Relaxed structures from a DFT study of a free-standing 0.57 nm diameter [111] nanowire of Ir (Fm-3m); 12 atoms per repeat

They can include metastable forms, forms that only their symmetry keeps from distorting, and reference structures, such as a clean host or a free molecule. Many lattices were held, and may come from another functional.

A wire (12 Ir atoms), relaxed in PBEsol:
12
Lattice="6.6725 0 0 0 15.8 0 0 -7.9 13.6832" pbc="T F F"
Ir 2.286 2.591 5.237
Ir 4.448 3.95 5.156
Ir 6.611 5.309 5.236
Ir 0 2.881 6.225
Ir 2.224 5.019 6.225
Ir 4.387 1.88 6.467
Ir 4.51 6.02 6.467
Ir 2.224 2.491 7.684
Ir 0 5.41 7.684
Ir 4.448 3.95 8.076
Ir 0.062 3.239 8.821
Ir 2.163 4.66 8.821

A wire (12 Ir atoms), relaxed in r2SCAN:
12
Lattice="6.6725 0 0 0 15.8 0 0 -7.9 13.6832" pbc="T F F"
Ir 4.448 3.95 5.138
Ir 2.281 2.583 5.238
Ir 6.615 5.317 5.238
Ir 0 2.859 6.211
Ir 2.224 5.041 6.211
Ir 4.391 1.878 6.459
Ir 4.506 6.022 6.459
Ir 2.224 2.475 7.693
Ir 0 5.425 7.693
Ir 4.448 3.95 8.102
Ir 0.057 3.245 8.828
Ir 2.167 4.655 8.828

A wire (12 Ir atoms, net moment 1.2 μB), relaxed in r2SCAN:
12
Lattice="6.6725 0 0 0 15.8 0 0 -7.9 13.6832" pbc="T F F"
Ir 4.454 3.94 5.137
Ir 2.273 2.591 5.237
Ir 6.619 5.329 5.226
Ir 6.666 2.877 6.217
Ir 2.224 5.036 6.215
Ir 4.396 1.868 6.475
Ir 4.501 6.038 6.455
Ir 2.224 2.461 7.702
Ir 6.667 5.421 7.703
Ir 4.455 3.954 8.083
Ir 0.052 3.226 8.828
Ir 2.175 4.66 8.821
